Relaxed point defects in In2S3 (I41/amd)

Each is one defect in a periodic cell, named by the atoms that it adds and removes. Nearby atoms may have rearranged, and its site needn't be the most stable one. Unless it was free, the lattice is the bulk crystal's, which may come from another functional.

Zn in place of one In atom (In31S48Zn, charge -1), relaxed in r2SCAN:
80
Lattice="-7.6751 -7.6751 0 7.6751 -7.6751 0 -3.8375 -3.8375 16.3348" pbc="T T T"
In -0.002 -15.341 0.013
In 0.001 -11.523 0.01
S -1.871 -5.756 0.024
S 1.87 -5.759 0.024
S -1.869 -13.433 0.058
S 1.868 -13.43 0.058
In -3.839 -9.595 1.494
In 3.836 -9.594 1.499
S 0.001 -11.602 2.549
S 0.001 -7.575 2.535
S 0.001 -3.938 2.536
S 0.002 -15.262 2.551
In -1.792 -5.756 2.697
In 1.794 -5.757 2.695
In -1.768 -13.431 2.779
In 1.771 -13.432 2.78
S -3.844 -7.51 2.848
S -3.828 -11.679 2.851
S 3.843 -7.51 2.852
S -3.842 -4.003 2.852
S -2.088 -5.756 5.322
S 2.085 -5.756 5.322
S -2.012 -13.428 5.392
S -5.666 -5.758 5.394
In -3.787 -11.404 5.504
In 3.777 -11.406 5.506
In -3.893 -7.781 5.502
In 3.892 -7.781 5.505
S -5.653 -9.622 5.609
S -2.028 -9.561 5.613
S 2.023 -9.559 5.606
S 5.646 -9.628 5.608
Zn -0.005 -13.432 6.706
In -0.001 -5.757 6.677
In -1.888 -17.212 8.135
S -0.003 -15.34 8.131
S -3.86 -11.45 8.146
S 0.001 -11.523 8.133
S 3.852 -11.452 8.147
In -1.884 -9.651 8.139
In 1.881 -9.649 8.135
In -5.796 -9.54 8.137
S -3.821 -7.74 8.144
S 3.816 -7.735 8.146
S -7.679 -11.462 8.191
S -0.002 -7.727 8.19
In -3.832 -13.431 9.626
In -3.848 -5.759 9.624
S -9.495 -9.585 10.683
S -5.86 -9.586 10.686
S -1.819 -9.603 10.687
S 1.816 -9.607 10.685
In -7.678 -11.372 10.833
In -0.003 -11.399 10.763
In -7.677 -7.791 10.763
In -0.001 -7.818 10.834
S -5.917 -13.432 11.012
S -1.764 -13.435 11.014
S 1.759 -13.43 11.012
S -1.762 -5.757 11.011
S -0.003 -15.191 13.47
S -7.677 -11.669 13.488
S -0.002 -11.672 13.47
S -0.002 -7.521 13.488
In -5.623 -13.44 13.648
In -2.056 -5.749 13.646
In -2.045 -13.439 13.651
In -5.635 -5.749 13.653
S -3.837 -15.266 13.799
S -3.839 -11.611 13.788
S -3.841 -7.575 13.79
S -3.843 -3.924 13.802
In -7.695 -9.582 14.858
In 0.019 -9.608 14.858
S -5.712 -13.433 16.31
S -1.963 -13.432 16.314
In -3.839 -11.516 16.33
In -3.838 -7.675 16.332
S -5.712 -5.758 16.314
S -1.966 -5.756 16.31

Zn in place of one In atom (In31S48Zn, charge +1), relaxed in r2SCAN:
80
Lattice="-7.6751 -7.6751 0 7.6751 -7.6751 0 -3.8375 -3.8375 16.3348" pbc="T T T"
S -1.786 -9.663 0
In 0.018 -7.654 0.013
S -1.934 -13.41 0.07
S -1.835 -5.75 0.058
S 1.865 -5.699 0.08
In -0.052 -3.806 0.068
S -5.874 -9.343 0.377
In -3.655 -9.574 1.54
In 3.831 -9.629 1.456
S -7.041 -8.215 1.68
In -5.658 -5.966 2.365
S 0.088 -12.003 2.507
S 0.018 -7.606 2.567
S 0.012 -3.92 2.608
In -2.041 -13.251 2.684
In 1.763 -5.79 2.725
S 3.909 -7.525 2.843
In -1.732 -5.731 2.756
S -3.839 -4.026 2.814
S -3.914 -11.606 2.92
S -3.695 -7.535 2.901
S -5.61 -5.822 5.214
S -2.075 -13.449 5.31
S 2.097 -5.771 5.34
S -2.088 -5.747 5.36
In 3.758 -11.401 5.466
In 3.834 -7.832 5.518
In -3.847 -11.38 5.6
S 1.974 -9.583 5.626
S 5.627 -9.631 5.603
In -3.856 -7.791 5.577
S -5.668 -9.592 5.66
S -2.031 -9.59 5.668
In 0.047 -13.421 6.66
In 0 -5.758 6.706
S 3.795 -11.457 8.117
In -1.934 -1.951 8.147
S -7.679 -11.457 8.206
S -0.001 -11.46 8.191
S -3.844 -11.449 8.196
In -5.781 -9.576 8.196
In -1.908 -9.578 8.204
In 1.894 -9.569 8.187
S -7.702 -7.724 8.17
S -3.845 -7.721 8.186
S -0.01 -7.706 8.236
S 3.83 -7.732 8.153
In -3.854 -13.448 9.669
In -3.844 -5.718 9.651
S -9.516 -9.599 10.693
S -5.871 -9.567 10.732
S -1.837 -9.574 10.745
S 1.808 -9.569 10.742
In -7.713 -7.794 10.808
In -7.676 -11.36 10.857
In -0.01 -11.352 10.857
In -0.021 -7.792 10.913
S -5.938 -13.425 11.029
S -1.761 -13.41 11.011
S 1.74 -13.413 10.985
S -1.774 -5.714 11.034
S 0.035 -15.138 13.435
S -7.656 -11.654 13.53
S -0.03 -11.645 13.498
In -5.608 -13.449 13.645
In -2.056 -13.395 13.64
S -0.04 -7.426 13.582
In -5.612 -5.771 13.578
In -2.107 -5.512 13.625
S -3.819 -15.252 13.741
S -3.855 -11.588 13.813
S 3.716 -11.519 13.832
S -3.701 -7.473 13.886
In -0.056 -9.566 14.837
In -7.579 -9.5 14.819
Zn 3.225 -11.448 16.082
S -9.596 -9.612 16.163
S -5.775 -5.789 16.248
In -3.737 -15.446 16.267
S -2 -13.438 16.326

Zn in place of one In atom (In31S48Zn, atomic moments summing to 0.6 μB), relaxed in r2SCAN:
80
Lattice="-7.6751 -7.6751 0 7.6751 -7.6751 0 -3.8375 -3.8375 16.3348" pbc="T T T"
S -1.862 -13.425 0.017
S 1.867 -13.425 0.03
In 0.009 -11.502 -0.001
In -7.668 -7.674 0.005
In -0.009 -7.67 0.009
S -1.875 -5.75 0.029
S 1.861 -5.748 0.017
In -3.843 -9.579 1.478
In 3.836 -9.629 1.515
S -0.006 -11.59 2.542
S -0.002 -3.908 2.541
S 0.009 -15.232 2.55
S -0.011 -7.554 2.552
In -1.783 -13.419 2.664
In 1.8 -13.398 2.697
In -1.805 -5.72 2.696
In 1.776 -5.736 2.664
S -3.84 -11.665 2.842
S -3.839 -7.512 2.844
S 3.835 -7.493 2.835
S -3.84 -4 2.904
S -2.057 -13.397 5.318
S -5.562 -5.719 5.329
S -2.121 -5.716 5.329
S 2.053 -5.722 5.319
In -3.842 -11.343 5.473
In -3.84 -7.772 5.492
In 3.838 -7.653 5.479
Zn -3.842 -3.864 5.47
S 2.255 -9.667 5.624
S 5.415 -9.672 5.625
S -5.669 -9.571 5.623
S -2.014 -9.571 5.624
In 0.045 -13.447 6.678
In -0.05 -5.77 6.678
S -3.841 -11.456 8.129
S 3.835 -7.719 8.127
S -3.841 -3.846 8.076
S -7.693 -11.458 8.176
S 0.012 -11.458 8.173
In 1.971 -9.656 8.185
In -5.764 -9.582 8.163
In -1.919 -9.584 8.163
S -7.728 -7.764 8.161
S 0.05 -7.764 8.157
S -3.841 -7.728 8.157
In -1.98 -1.984 8.188
In -3.838 -13.424 9.641
In -3.841 -5.735 9.656
S -9.53 -9.607 10.718
S -5.876 -9.592 10.702
S -1.799 -9.595 10.7
S 1.853 -9.608 10.719
In -7.692 -11.382 10.846
In 0.018 -11.385 10.841
In -7.707 -7.815 10.835
In 0.031 -7.817 10.833
S -5.92 -13.429 11.002
S -1.757 -13.429 11.002
S 1.741 -13.443 11.004
S -1.744 -5.768 11.001
S -0.012 -15.188 13.482
S -7.678 -11.674 13.487
S -0.002 -11.671 13.485
S 0.005 -7.515 13.478
In -2.056 -5.763 13.642
In -5.622 -13.426 13.651
In -2.055 -13.424 13.657
In -5.632 -5.754 13.652
S -3.836 -15.249 13.79
S -3.839 -11.601 13.796
S -3.849 -7.578 13.789
S -3.84 -3.938 13.791
In -7.68 -9.59 14.854
In -0.001 -9.592 14.855
S -5.708 -13.428 16.306
S -1.967 -13.42 16.317
In -3.855 -7.666 16.333
S -1.973 -5.755 16.299
S -5.713 -5.748 16.314

Zn in place of one In atom (In31S48Zn, charge +3), loosely relaxed in r2SCAN:
80
Lattice="-7.6751 -7.6751 0 7.6751 -7.6751 0 -3.8375 -3.8375 16.3348" pbc="T T T"
S 1.855 -13.425 0.03
In 0.012 -7.662 0.019
S 1.885 -5.749 0.049
In 0.011 -3.829 0.044
S 1.892 -1.925 0.012
S -1.839 -5.76 0.071
In -3.795 -9.584 1.51
In 3.88 -9.555 1.485
In -1.805 -13.436 2.424
S -0.042 -11.616 2.547
S -0.015 -15.234 2.561
In 1.798 -13.406 2.649
S 0.033 -7.603 2.576
S 0.027 -3.947 2.591
In -1.764 -5.789 2.714
In 1.8 -5.775 2.684
S -3.809 -3.988 2.784
S -3.806 -11.696 2.909
S -3.844 -7.516 2.888
S 3.906 -7.466 2.909
S -5.51 -5.681 5.249
S -2.038 -5.767 5.342
In 3.805 -11.417 5.389
In -4.168 -11.214 5.446
S 2.141 -5.723 5.357
In 3.797 -7.866 5.519
In -3.849 -7.716 5.542
S -2.175 -9.665 5.615
S 1.989 -9.603 5.612
S 5.624 -9.686 5.658
S -1.62 -13.884 5.76
S -5.86 -9.385 5.808
Zn 0.526 -12.907 6.665
In 0.021 -5.75 6.711
S -0.517 -15.05 6.925
S -3.771 -11.565 8.088
S 3.735 -11.56 8.123
S -7.667 -11.429 8.218
S 0.003 -11.421 8.194
In -1.904 -9.578 8.158
In 1.874 -9.602 8.188
S -3.871 -7.754 8.182
S 3.829 -7.801 8.15
S -0.014 -7.724 8.188
In -2.095 -2.146 8.188
In -5.577 -9.795 8.3
In -3.84 -13.518 9.681
In -3.832 -5.798 9.714
S -1.823 -9.611 10.691
S 1.843 -9.587 10.735
S -9.486 -9.543 10.656
S -5.887 -9.545 10.735
In -7.699 -11.392 10.888
In 0.028 -11.362 10.862
In 0.007 -7.822 10.863
S -1.719 -13.459 10.982
S 1.711 -13.471 11
S -5.925 -13.414 11.008
S -1.741 -5.755 11.024
In -7.705 -7.817 11.107
S -7.671 -11.671 13.5
S 0.011 -11.682 13.483
S 0.013 -7.504 13.484
S 0.005 -15.184 13.611
In -5.618 -13.406 13.65
In -2.041 -13.356 13.66
In -5.606 -5.753 13.663
In -2.022 -5.794 13.674
S -3.799 -15.201 13.779
S -3.841 -11.561 13.796
S -3.837 -7.592 13.823
S -3.797 -3.955 13.765
In -0.039 -9.59 14.824
In -7.644 -9.635 14.917
S -5.661 -17.256 16.234
In -3.795 -15.291 16.326
S -5.688 -13.42 16.315
S -1.944 -13.388 16.331
In -11.461 -11.524 16.315
S -5.661 -5.726 16.322

Zn in place of one In atom (In31S48Zn, charge +2, atomic moments summing to 0.6 μB), loosely relaxed in r2SCAN:
80
Lattice="-7.6751 -7.6751 0 7.6751 -7.6751 0 -3.8375 -3.8375 16.3348" pbc="T T T"
S -1.867 -13.433 0.006
S 1.862 -13.426 0.006
In -7.665 -7.672 -0.001
In -0.019 -7.672 0.005
S -1.858 -5.752 0.038
S 1.856 -5.76 0.038
In 0.015 -3.838 0.008
In -3.839 -9.594 1.456
In 3.835 -9.592 1.457
S 0.003 -15.257 2.534
S -0.007 -11.599 2.533
In -1.788 -13.432 2.631
In 1.783 -13.424 2.629
S -0.011 -7.582 2.557
S 0.004 -3.933 2.558
In -1.778 -5.751 2.68
In 1.771 -5.764 2.681
S -3.853 -11.661 2.826
S -3.829 -7.527 2.825
S 3.823 -7.528 2.831
S -3.828 -3.981 2.83
S -2.094 -13.432 5.221
S -5.589 -5.755 5.218
S -2.119 -5.756 5.332
S 2.114 -5.757 5.332
In -3.803 -11.385 5.416
In 3.795 -11.384 5.42
In -3.884 -7.804 5.411
In 3.881 -7.803 5.422
S -5.69 -9.609 5.686
S -1.996 -9.577 5.682
S 1.989 -9.577 5.686
S 5.684 -9.612 5.689
Zn -0.003 -13.435 5.964
In -0.003 -5.754 6.596
S -3.676 -15.346 8.123
S -3.676 -11.517 8.119
S 3.67 -11.516 8.122
S -4.005 -7.673 8.119
S 0.005 -14.432 8.225
S 0.004 -12.445 8.224
S -7.678 -11.511 8.205
In -5.62 -9.888 8.167
In -2.058 -9.3 8.162
In 2.051 -9.296 8.165
S -0.005 -7.675 8.203
In -2.059 -2.213 8.17
In -3.832 -13.43 9.708
In -3.847 -5.758 9.706
S -1.791 -9.649 10.609
S 1.782 -9.648 10.612
S -9.462 -9.541 10.616
S -5.883 -9.543 10.616
In -7.674 -11.378 10.9
In -0.004 -11.442 10.938
In -0.005 -7.812 10.899
In -7.673 -7.749 10.941
S -5.925 -13.432 11.005
S -1.754 -5.757 11.006
S -1.774 -13.432 11.093
S 1.773 -13.433 11.094
S -0.002 -15.196 13.525
S -7.676 -11.673 13.478
S -0.002 -11.665 13.522
S -0.001 -7.516 13.477
In -5.605 -13.431 13.663
In -2.068 -13.426 13.723
In -5.608 -5.76 13.721
In -2.07 -5.758 13.667
S -3.841 -15.261 13.785
S -3.845 -11.595 13.788
S -3.834 -7.59 13.79
S -3.836 -3.927 13.786
In -7.664 -9.608 14.877
In -0.016 -9.579 14.876
In -3.854 -15.35 16.332
S -5.709 -13.43 16.293
S -1.986 -13.429 16.322
S -5.693 -5.756 16.322
S -1.972 -5.755 16.298

Mn in place of one In atom (In31MnS48, charge +4, atomic moments summing to 3.7 μB), loosely relaxed in r2SCAN:
80
Lattice="-7.6751 -7.6751 0 7.6751 -7.6751 0 -3.8375 -3.8375 16.3348" pbc="T T T"
S -1.879 -13.446 0.033
In 0.02 -11.53 0.007
S -1.866 -9.582 0.018
S 1.846 -9.544 0.037
In -0.071 -7.679 0.044
S 1.818 -5.705 0.01
S -1.794 -2.02 0.008
S 1.895 -13.447 0.056
S -1.843 -5.65 0.123
In 3.856 -9.692 1.441
In -3.899 -9.613 1.419
S -0.017 -15.279 2.553
S 0.001 -11.585 2.557
S -0.006 -7.268 2.624
In 2.097 -5.94 2.569
In 1.732 -13.478 2.694
In -1.747 -13.397 2.661
S -3.88 -7.55 2.833
In -1.978 -5.722 2.767
S -3.904 -11.685 2.853
S 3.971 -7.621 2.863
S -3.958 -4.034 3.013
S -0.684 -3.222 3.65
S -1.87 -2.569 5.036
S -2.091 -13.487 5.307
S 1.975 -5.695 5.281
S -2.254 -5.783 5.405
S -5.565 -5.709 5.372
In -3.848 -11.377 5.513
S 2.416 -9.765 5.516
In -3.872 -7.887 5.474
In 3.691 -7.579 5.515
Mn -3.864 -3.961 5.456
S -5.696 -9.612 5.642
S -2.01 -9.625 5.603
In -0.009 -13.459 6.714
In -0.087 -5.737 6.733
S -3.734 -3.78 7.876
S -3.837 -11.488 8.132
S 0.026 -11.458 8.147
In 1.934 -9.665 8.109
S 0.075 -7.766 8.109
S 3.901 -7.813 8.078
S -3.838 -7.736 8.121
S -7.729 -11.404 8.182
In -5.746 -9.592 8.195
In -1.914 -9.598 8.156
S -7.753 -7.804 8.169
In -9.62 -9.622 8.494
In -3.783 -5.751 9.594
In -3.786 -13.447 9.655
S 1.903 -9.613 10.637
S -5.828 -9.571 10.724
S -1.784 -9.564 10.683
In 0.024 -11.347 10.833
In 0.073 -7.813 10.804
S 1.772 -13.383 10.911
In -7.612 -11.362 10.919
S -9.504 -9.601 10.94
In -7.652 -7.789 10.891
S -1.687 -5.716 10.931
S -5.885 -13.439 10.988
S -1.716 -13.426 11.013
S -3.831 -7.55 13.445
S 0.039 -15.121 13.517
S -7.636 -11.663 13.549
S 0.002 -11.644 13.488
S 0.006 -7.475 13.456
In -5.613 -5.681 13.555
In -2.036 -5.693 13.563
In -5.598 -13.443 13.658
In -2.046 -13.384 13.674
S -3.8 -15.236 13.816
S -3.854 -11.579 13.846
S -3.831 -3.894 13.793
In 0.027 -9.542 14.818
In -7.673 -9.538 14.852
In -3.85 -7.759 15.874
S -2.075 -5.857 16.3
In -3.845 -3.861 16.33

Mn in place of one In atom (In31MnS48, charge +2, atomic moments summing to 2.4 μB), loosely relaxed in r2SCAN:
80
Lattice="-7.6751 -7.6751 0 7.6751 -7.6751 0 -3.8375 -3.8375 16.3348" pbc="T T T"
S -1.847 -13.42 0.032
In 0.015 -11.488 0.027
S 1.885 -9.582 0.007
In -7.661 -7.676 0.034
In -0.008 -7.671 0.04
S 1.851 -5.743 0.03
In -0.014 -3.813 0.025
S -1.884 -1.91 -0.001
S 1.878 -13.408 0.066
S -1.879 -5.731 0.064
In -3.84 -9.566 1.5
In 3.842 -9.597 1.547
S 0.012 -15.225 2.579
S 0.013 -11.587 2.571
S -0.008 -7.553 2.586
S -0.011 -3.904 2.571
In -1.793 -13.398 2.691
In 1.804 -13.406 2.737
In -1.8 -5.729 2.733
In 1.789 -5.72 2.693
S 3.838 -7.482 2.843
S -3.84 -11.659 2.853
S -3.835 -7.474 2.863
S -3.833 -3.924 3.076
S -2.077 -13.457 5.32
S 2.079 -5.782 5.318
In 3.845 -7.827 5.433
S -5.499 -5.669 5.374
S -2.178 -5.667 5.373
In -3.843 -11.369 5.495
Mn 3.842 -11.447 5.535
In -3.843 -7.835 5.497
S 2.172 -9.818 5.555
S 5.512 -9.822 5.559
S -5.694 -9.594 5.603
S -1.991 -9.594 5.606
In 0.027 -13.42 6.659
In -0.026 -5.738 6.654
S 3.833 -11.498 7.967
S -3.838 -11.488 8.134
In 1.908 -9.62 8.138
S -7.705 -7.754 8.125
S 3.838 -7.778 8.067
S -3.842 -7.746 8.136
S 0.026 -7.746 8.116
In -1.918 -1.952 8.148
S -7.683 -11.463 8.174
S 0.003 -11.461 8.167
In -5.759 -9.61 8.151
In -1.925 -9.604 8.153
In -3.836 -13.475 9.62
In -3.838 -5.771 9.611
S -9.55 -9.601 10.682
S -5.866 -9.582 10.694
S -1.818 -9.589 10.693
S 1.884 -9.612 10.677
In -7.693 -11.364 10.831
In 0.019 -11.366 10.821
In -7.707 -7.811 10.798
In 0.035 -7.827 10.793
S -5.927 -13.444 10.993
S -1.75 -13.434 10.994
S 1.753 -13.424 10.981
S -1.75 -5.757 10.979
S -0.003 -15.191 13.472
S -7.676 -11.666 13.482
S 0.002 -11.665 13.481
S 0.002 -7.517 13.469
In -5.659 -13.435 13.649
In -5.669 -5.75 13.645
In -2.016 -5.758 13.635
In -2.005 -13.428 13.656
S -3.828 -15.233 13.808
S -3.835 -11.625 13.817
S -3.846 -7.554 13.802
S -3.84 -3.947 13.811
In -7.676 -9.584 14.867
In 0.002 -9.585 14.872
S -5.706 -13.419 16.324
S -1.967 -5.748 16.315

Mn in place of one In atom (In31MnS48, atomic moments summing to 3.8 μB), loosely relaxed in r2SCAN:
80
Lattice="-7.6751 -7.6751 0 7.6751 -7.6751 0 -3.8375 -3.8375 16.3348" pbc="T T T"
S -1.877 -5.742 0.007
S 1.876 -5.743 0.005
In 0 -3.809 0.013
S -1.798 -1.836 0.004
S 1.796 -1.833 0.001
In -3.877 -9.593 1.461
In 3.875 -9.595 1.46
S 0.001 -15.305 2.372
S -0.002 -11.652 2.528
S 0 -7.59 2.535
In -1.791 -13.473 2.637
In 1.792 -13.471 2.634
S 0.002 -3.915 2.559
In -1.777 -5.746 2.662
In 1.779 -5.748 2.66
S -3.836 -11.681 2.823
S -3.829 -7.515 2.841
S 3.829 -7.517 2.841
S -3.839 -4.005 2.827
S -2.079 -13.448 5.296
S -5.596 -5.771 5.295
S -2.091 -5.755 5.312
S 2.09 -5.759 5.312
In -3.828 -11.372 5.468
In 3.825 -11.371 5.476
In -3.836 -7.819 5.485
In 3.834 -7.823 5.485
S -5.673 -9.6 5.618
S -1.993 -9.594 5.622
S 1.987 -9.595 5.623
S 5.674 -9.6 5.621
In 0 -13.434 6.67
In -0.001 -5.76 6.672
S -3.835 -11.474 8.134
S 3.832 -11.47 8.141
S -3.841 -7.72 8.144
S 3.838 -7.72 8.145
S -7.677 -11.468 8.187
S 0 -11.467 8.188
In -5.756 -9.599 8.161
In -1.922 -9.595 8.163
In 1.919 -9.591 8.167
S -7.671 -7.722 8.191
S -0.004 -7.719 8.198
In -1.921 -1.92 8.165
In -3.838 -13.43 9.662
In -3.84 -5.755 9.663
S -9.512 -9.589 10.709
S -5.826 -9.595 10.706
S -1.843 -9.597 10.705
S 1.83 -9.587 10.711
In -7.672 -11.366 10.847
In -0.002 -11.372 10.847
In -7.664 -7.819 10.858
In -0.014 -7.815 10.865
S -5.93 -13.431 11.02
S -1.748 -13.434 11.019
S 1.757 -13.42 11.037
S -1.761 -5.74 11.036
S -0.001 -15.184 13.505
S -7.667 -11.674 13.491
S -0.012 -11.676 13.492
S -0.002 -7.507 13.51
In -5.614 -13.442 13.672
In -2.064 -13.443 13.668
In -5.631 -5.718 13.698
In -2.048 -5.716 13.694
S -3.839 -15.279 13.772
S -3.838 -11.596 13.796
S -3.838 -7.538 13.803
S -3.839 -3.884 13.956
In -7.713 -9.595 14.871
In 0.038 -9.597 14.871
S -5.634 -17.355 16.329
S -2.041 -17.352 16.327
In -3.838 -15.379 16.318
S -5.717 -13.448 16.326
S -1.961 -13.446 16.323
In -3.84 -11.514 16.333
Mn -3.838 -3.838 16.332

Mn in place of one In atom (In31MnS48, charge -2, atomic moments summing to 3.8 μB), loosely relaxed in r2SCAN:
80
Lattice="-7.6751 -7.6751 0 7.6751 -7.6751 0 -3.8375 -3.8375 16.3348" pbc="T T T"
In 0.002 -15.335 0.018
In -0.002 -11.531 0.016
In -0.004 -7.672 0
S -1.883 -5.756 0.018
S 1.868 -5.758 0.041
In -0.002 -3.842 0
S -1.883 -13.434 0.056
S 1.87 -13.431 0.082
In -3.82 -9.594 1.498
In 3.851 -9.596 1.501
S -0.022 -7.597 2.544
S -0.021 -3.92 2.544
S -0.02 -15.269 2.562
S -0.02 -11.593 2.561
In -1.8 -5.759 2.683
In 1.761 -5.759 2.703
In -1.794 -13.431 2.758
In 1.756 -13.431 2.784
S -3.857 -11.69 2.835
S -3.847 -7.5 2.835
S 3.821 -7.5 2.837
S -3.848 -4.016 2.836
S -2.081 -5.757 5.326
S 2.073 -5.757 5.328
S -2.073 -13.432 5.364
S -5.607 -5.755 5.376
In -3.797 -11.392 5.479
In 3.8 -11.39 5.481
In -3.878 -7.796 5.482
In 3.878 -7.796 5.481
S -5.667 -9.623 5.615
S -2.01 -9.565 5.606
S 2.007 -9.566 5.616
S 5.668 -9.621 5.607
Mn -0.005 -13.428 6.698
In -0.004 -5.755 6.682
S -3.853 -11.441 8.135
S 3.86 -11.438 8.135
S -3.815 -7.748 8.136
S 3.822 -7.747 8.135
In -1.882 -17.222 8.155
S -7.678 -11.465 8.194
S 0.001 -11.487 8.166
In -5.79 -9.552 8.158
In -1.883 -9.638 8.154
In 1.885 -9.637 8.158
S -7.672 -7.699 8.163
S -0.003 -7.722 8.193
In -3.829 -13.432 9.612
In -3.847 -5.755 9.611
S -9.524 -9.601 10.721
S -5.83 -9.604 10.717
S -1.852 -9.589 10.719
S 1.847 -9.586 10.717
In -7.68 -11.367 10.848
In -0.003 -11.366 10.788
In -7.677 -7.821 10.786
In -0.005 -7.824 10.846
S -5.914 -13.435 10.99
S -1.755 -13.432 10.996
S 1.755 -13.43 10.993
S -1.762 -5.756 10.996
S 0.011 -15.172 13.465
S -7.667 -11.691 13.486
S 0.01 -11.691 13.466
S 0.009 -7.499 13.486
In -5.606 -13.442 13.625
In -5.616 -5.746 13.636
In -2.042 -5.747 13.648
In -2.029 -13.444 13.653
S -3.82 -15.271 13.8
S -3.819 -11.61 13.79
S -3.824 -7.581 13.79
S -3.823 -3.917 13.802
In -7.717 -9.584 14.834
In -0.001 -9.606 14.836
S -5.704 -13.435 16.292
S -1.968 -13.435 16.319
S -5.704 -5.754 16.301
S -1.966 -5.755 16.316

Mn in place of one In atom (In31MnS48, charge -1, atomic moments summing to 4.5 μB), loosely relaxed in r2SCAN:
80
Lattice="-7.6751 -7.6751 0 7.6751 -7.6751 0 -3.8375 -3.8375 16.3348" pbc="T T T"
In 0.002 -15.336 0.013
In -0.002 -11.531 0.012
S -1.874 -5.757 0.014
S 1.872 -5.759 0.014
S -1.877 -13.435 0.052
S 1.876 -13.431 0.05
In -3.838 -9.594 1.481
In 3.835 -9.593 1.483
S 0 -11.598 2.55
S 0 -7.587 2.534
S 0 -3.93 2.534
S -0.001 -15.265 2.551
In -1.786 -5.758 2.686
In 1.786 -5.759 2.685
In -1.777 -13.431 2.762
In 1.776 -13.432 2.761
S -3.84 -11.675 2.833
S -3.835 -7.514 2.833
S 3.835 -7.513 2.835
S -3.835 -4.001 2.833
S -5.602 -5.755 5.349
S -2.08 -5.755 5.312
S 2.077 -5.757 5.312
S -2.074 -13.431 5.351
In -3.799 -11.399 5.493
In 3.797 -11.396 5.494
In -3.88 -7.788 5.494
In 3.876 -7.788 5.497
S -5.657 -9.624 5.626
S -2.023 -9.563 5.627
S 2.016 -9.563 5.624
S 5.656 -9.623 5.627
Mn 0.001 -13.426 6.686
In -0.002 -5.758 6.669
S -3.86 -11.45 8.148
S 3.855 -11.451 8.149
S -3.824 -7.737 8.149
S 3.816 -7.737 8.15
In -1.886 -17.224 8.164
S -7.678 -11.474 8.187
S -0.004 -11.487 8.162
In -5.796 -9.552 8.164
In -1.888 -9.634 8.164
In 1.882 -9.639 8.163
S -7.676 -7.696 8.159
S 0 -7.716 8.189
In -3.831 -13.431 9.633
In -3.848 -5.756 9.633
S -9.529 -9.605 10.719
S -5.827 -9.604 10.721
S -1.849 -9.584 10.719
S 1.845 -9.584 10.719
In -7.677 -11.364 10.832
In -0.002 -11.363 10.773
In -7.677 -7.828 10.771
In -0.002 -7.822 10.834
S -5.922 -13.433 11.011
S -1.749 -13.434 11.008
S 1.746 -13.433 11.009
S -1.757 -5.753 11.012
S -0.001 -15.192 13.466
S -7.677 -11.674 13.487
S -0.002 -11.672 13.468
S -0.003 -7.515 13.49
In -5.621 -13.444 13.644
In -2.045 -13.444 13.648
In -5.634 -5.746 13.649
In -2.059 -5.746 13.645
S -3.836 -15.268 13.801
S -3.836 -11.616 13.791
S -3.843 -7.576 13.79
S -3.844 -3.921 13.801
In -7.694 -9.585 14.849
In 0.017 -9.605 14.85
S -5.705 -13.437 16.306
S -1.974 -13.435 16.309
In -3.841 -11.512 16.33
In -3.838 -7.678 16.33
S -5.704 -5.753 16.312
S -1.972 -5.754 16.307

Mn in place of one In atom (In31MnS48, charge +1, atomic moments summing to 3 μB), loosely relaxed in r2SCAN:
80
Lattice="-7.6751 -7.6751 0 7.6751 -7.6751 0 -3.8375 -3.8375 16.3348" pbc="T T T"
S -1.73 -13.611 -0.001
In 0 -11.512 0.013
S -1.909 -5.725 0.004
S 1.906 -5.727 0.003
S -1.729 -1.74 -0.001
In -3.905 -9.554 1.485
In 3.905 -9.554 1.486
S 0 -15.32 2.364
S -0.001 -11.661 2.537
S 0 -7.574 2.511
S 0.001 -3.9 2.509
In -1.79 -13.477 2.685
In 1.789 -13.477 2.684
In -1.779 -5.729 2.669
In 1.78 -5.731 2.667
S -3.84 -11.67 2.797
S -3.838 -7.489 2.848
S 3.839 -7.49 2.849
S -3.837 -3.994 2.798
S -2.083 -13.437 5.303
S -5.594 -5.764 5.302
S -2.09 -5.748 5.303
S 2.089 -5.747 5.303
In -3.836 -11.359 5.476
In 3.834 -11.359 5.475
In -3.831 -7.82 5.504
In 3.828 -7.817 5.508
S -5.68 -9.59 5.609
S -1.989 -9.594 5.614
S 1.99 -9.593 5.617
S 5.675 -9.589 5.615
In -0.001 -13.435 6.682
In -0.001 -5.761 6.672
S -3.836 -11.473 8.138
S 3.833 -11.467 8.136
S -3.84 -7.721 8.148
S -7.675 -11.464 8.178
S -0.002 -11.463 8.185
In -5.754 -9.598 8.16
In -1.922 -9.594 8.163
In 1.919 -9.591 8.168
S -7.671 -7.725 8.194
S -0.004 -7.721 8.195
S 3.837 -7.723 8.153
In -1.92 -1.92 8.165
In -3.839 -13.43 9.663
In -3.838 -5.753 9.651
S -9.514 -9.601 10.715
S -5.829 -9.596 10.711
S -1.844 -9.597 10.711
S 1.835 -9.6 10.717
In -7.666 -11.372 10.824
In -0.008 -11.374 10.829
In -7.674 -7.831 10.856
In -0.003 -7.827 10.858
S -5.927 -13.44 11.033
S -1.75 -13.443 11.032
S 1.755 -13.429 11.03
S -1.757 -5.751 11.03
S -0.004 -15.195 13.535
S -7.677 -11.702 13.484
S -0.003 -11.702 13.486
S 0.003 -7.517 13.538
In -5.627 -5.714 13.648
In -2.051 -5.713 13.647
In -5.613 -13.457 13.668
In -2.064 -13.459 13.665
S -3.839 -15.297 13.817
S -3.838 -11.607 13.813
S -3.839 -7.532 13.791
S -3.839 -3.867 13.966
In -7.741 -9.636 14.846
In 0.063 -9.635 14.848
S -2.109 -17.447 16.332
S -5.75 -13.464 16.331
S -1.926 -13.465 16.329
In -3.839 -11.516 16.33
In -3.839 -7.675 16.314
S -2.109 -5.576 16.333
Mn -3.838 -3.837 16.332
